Relaxed structures: Ia-3 Y2O3(110) on Fm-3m MgS(100)

2 cells of Y2O3(110) on 12 of MgS(100), with [001] along [011]; the film is strained by +3.8% and −2.1% in the plane and −0.8% along its normal. The learned potential PET-MAD placed the film on the substrate, for up to three pairs of terminations. DFT then relaxed up to 6 Å on each side of the interface, with the rest of the substrate held and the rest of the film rigid, and the same atoms of each slab alone.

The strained slab of Ia-3 Y2O3(110) alone (120 O and 80 Y atoms), relaxed in r2SCAN+rVV10:
200
Lattice="10.9889 0 0 0 14.6518 0 0 0 30.24" pbc="T T F"
O 1.765 0.2 6.587
O 1.114 3.686 6.634
O 7.259 7.526 6.587
O 6.609 11.011 6.634
Y 8.204 1.546 6.687
O 3.98 7.094 6.705
Y 2.71 8.872 6.687
O 9.475 14.42 6.705
O 7.167 3.479 6.81
O 1.672 10.805 6.81
Y 2.405 5.49 6.908
Y 7.897 5.52 6.891
Y 2.402 12.846 6.891
Y 7.9 12.816 6.908
O 6.699 0.146 7.025
O 3.926 3.991 7.041
O 1.204 7.472 7.025
O 9.421 11.317 7.041
Y 2.65 2.147 7.067
Y 8.145 9.473 7.067
Y 0.012 0.218 8.206
O 9.582 5.444 8.206
Y 5.507 7.544 8.205
O 4.088 12.77 8.206
O 9.474 2.029 8.354
O 3.98 9.355 8.354
O 4.369 1.641 8.503
Y 5.505 3.605 8.454
O 9.864 8.967 8.503
Y 0.01 10.93 8.454
Y 0.022 3.682 8.568
O 6.649 5.642 8.637
Y 5.516 11.008 8.568
O 1.154 12.968 8.638
O 1.439 1.931 8.901
O 1.525 5.319 8.918
Y 0.025 7.115 8.856
O 6.933 9.257 8.901
O 7.019 12.645 8.918
Y 5.52 14.441 8.856
O 4.05 3.9 10.249
Y 8.261 5.247 10.229
O 4.458 7.234 10.234
O 9.545 11.225 10.25
Y 2.767 12.572 10.229
O 9.952 14.56 10.234
O 6.972 3.336 10.342
O 1.478 10.662 10.342
Y 3.14 1.845 10.447
Y 8.634 9.171 10.447
O 6.967 0.336 10.54
Y 8.641 1.826 10.461
O 1.473 7.662 10.54
Y 3.147 9.152 10.461
O 9.901 3.777 10.621
O 9.506 7.075 10.633
O 4.407 11.103 10.621
O 4.011 14.4 10.634
Y 2.819 5.723 10.692
Y 8.313 13.049 10.692
O 1.475 1.757 11.963
Y 5.553 3.891 12.041
O 7.069 5.673 12.042
O 6.969 9.083 11.963
Y 0.059 11.217 12.041
O 1.574 12.999 12.042
O 1.167 5.319 12.203
O 6.661 12.645 12.203
Y 0.046 7.323 12.29
Y 5.542 7.321 12.289
Y 0.048 14.646 12.289
Y 5.54 14.649 12.29
O 4.42 1.998 12.378
O 9.915 9.324 12.378
O 9.51 1.642 12.536
Y 0.038 3.424 12.538
O 4.015 8.967 12.536
Y 5.533 10.75 12.538
O 4.114 5.557 12.616
O 9.609 12.883 12.616
Y 2.792 1.597 13.902
Y 8.287 8.923 13.902
O 7.053 0.234 13.96
O 6.65 3.559 13.975
O 1.558 7.56 13.96
O 1.156 10.885 13.975
Y 2.451 5.487 14.145
Y 7.934 5.487 14.146
O 9.605 6.994 14.059
Y 2.439 12.813 14.146
Y 7.945 12.813 14.145
O 4.111 14.32 14.059
O 9.605 3.977 14.232
O 4.111 11.303 14.232
O 1.151 0.088 14.317
O 1.553 3.415 14.329
O 6.645 7.414 14.317
O 7.047 10.741 14.329
Y 8.293 2.053 14.388
Y 2.799 9.379 14.388
O 4.112 5.42 15.675
O 9.607 12.746 15.675
Y 5.537 0.23 15.751
O 4.014 2.012 15.751
Y 0.042 7.556 15.751
O 9.508 9.338 15.751
O 9.915 1.659 15.917
O 4.42 8.985 15.917
Y 0.047 3.66 16.001
Y 5.543 3.659 16.001
Y 0.048 10.984 16.001
Y 5.542 10.986 16.001
O 1.168 5.66 16.087
O 6.662 12.986 16.087
O 7.07 5.305 16.25
O 1.575 12.631 16.25
O 6.971 1.899 16.328
Y 5.548 7.087 16.252
O 1.477 9.225 16.328
Y 0.054 14.413 16.252
Y 2.793 5.265 17.613
Y 8.287 12.591 17.613
O 9.53 3.901 17.673
O 9.932 7.225 17.685
O 4.036 11.227 17.673
O 4.438 14.551 17.685
O 1.479 3.338 17.769
O 6.973 10.664 17.769
O 1.479 0.32 17.945
Y 3.151 1.831 17.856
Y 8.634 1.832 17.857
O 6.973 7.646 17.945
Y 3.139 9.158 17.857
Y 8.646 9.156 17.856
O 4.433 3.757 18.027
O 4.031 7.083 18.041
O 9.928 11.083 18.027
O 9.525 14.409 18.041
Y 8.29 5.719 18.101
Y 2.796 13.045 18.101
O 6.966 1.789 19.365
O 1.571 5.686 19.446
O 1.472 9.115 19.365
O 7.066 13.012 19.446
Y 0.063 3.905 19.457
Y 5.557 11.231 19.457
O 6.673 5.317 19.647
O 1.179 12.643 19.647
Y 5.535 0.003 19.683
Y 0.041 7.329 19.683
Y 5.56 7.323 19.703
Y 0.066 14.649 19.703
O 9.935 2.004 19.776
O 4.441 9.33 19.776
Y 5.54 3.416 19.928
Y 0.046 10.741 19.928
O 4.013 1.649 19.982
O 9.508 8.975 19.982
O 9.595 5.564 20.053
O 4.1 12.89 20.053
Y 8.354 1.617 21.336
Y 2.86 8.943 21.336
O 1.569 0.237 21.421
O 1.223 3.563 21.359
O 4.121 7.007 21.429
O 7.064 7.563 21.421
O 6.718 10.889 21.359
O 9.616 14.333 21.429
Y 2.467 5.508 21.566
Y 7.962 12.834 21.566
O 6.657 0.112 21.673
O 4.132 3.961 21.699
Y 7.94 5.493 21.691
O 1.163 7.438 21.673
O 9.627 11.287 21.699
Y 2.446 12.819 21.691
O 7.03 3.406 21.782
O 1.535 10.732 21.782
Y 2.848 2.014 21.984
Y 8.342 9.34 21.984
O 9.688 5.484 23.038
O 4.194 12.81 23.038
Y 0.098 0.316 23.105
O 9.61 2.053 23.054
Y 5.592 7.641 23.105
O 4.115 9.379 23.054
Y 0.136 3.653 23.266
Y 5.541 3.673 23.273
Y 0.046 10.999 23.273
Y 5.63 10.979 23.266
O 4.61 1.676 23.432
O 10.104 9.002 23.432
O 6.349 5.634 23.48
Y 0.069 7.015 23.463
O 0.855 12.96 23.48
Y 5.563 14.341 23.463
O 1.541 5.413 23.587
O 7.036 12.739 23.587
O 1.406 1.941 23.664
O 6.9 9.267 23.664
